Relaxed surfaces of ZrMoC2 (R-3m)

Miller indices refer to the conventional cell with roughly a = 3.2 Å, c = 31.2 Å. A slab's termination, or an adsorbate's site, needn't be the most stable one. Unless it was free, the lattice is the bulk crystal's, which may come from another functional.

A (01-18) slab (20 C, 10 Mo and 10 Zr atoms), relaxed in r2SCAN:
40
Lattice="3.1969 0 0 0 12.8065 0 0 0 24.243" pbc="T T F"
C 0 9.603 7.434
C 0 6.158 7.521
Zr 1.598 7.923 7.494
C 0 3.137 7.62
Zr 1.598 11.336 7.582
C 0 0.189 7.652
Mo 1.598 4.617 7.834
Mo 1.598 1.703 7.918
C 1.598 8.004 9.737
C 1.598 4.696 9.844
Zr 0 9.664 9.777
C 1.598 11.3 9.781
C 1.598 1.572 9.875
Mo 0 3.218 9.875
Zr 0 6.371 9.853
Mo 0 12.732 9.955
Mo 1.598 11.343 11.899
C 0 0.019 12.121
C 0 3.035 12.111
Zr 1.598 4.721 12.116
C 0 6.422 12.121
Zr 1.598 8.123 12.127
C 0 9.809 12.132
Mo 1.598 1.501 12.344
Mo 0 0.112 14.287
Zr 0 6.473 14.39
C 1.598 8.148 14.399
Mo 0 9.626 14.368
C 1.598 11.272 14.368
C 1.598 1.544 14.462
Zr 0 3.18 14.466
C 1.598 4.84 14.506
Mo 1.598 11.141 16.325
Mo 1.598 8.227 16.409
C 0 9.707 16.623
C 0 12.655 16.591
Zr 1.598 1.508 16.661
Zr 1.598 4.921 16.749
C 0 6.686 16.722
C 0 3.241 16.809
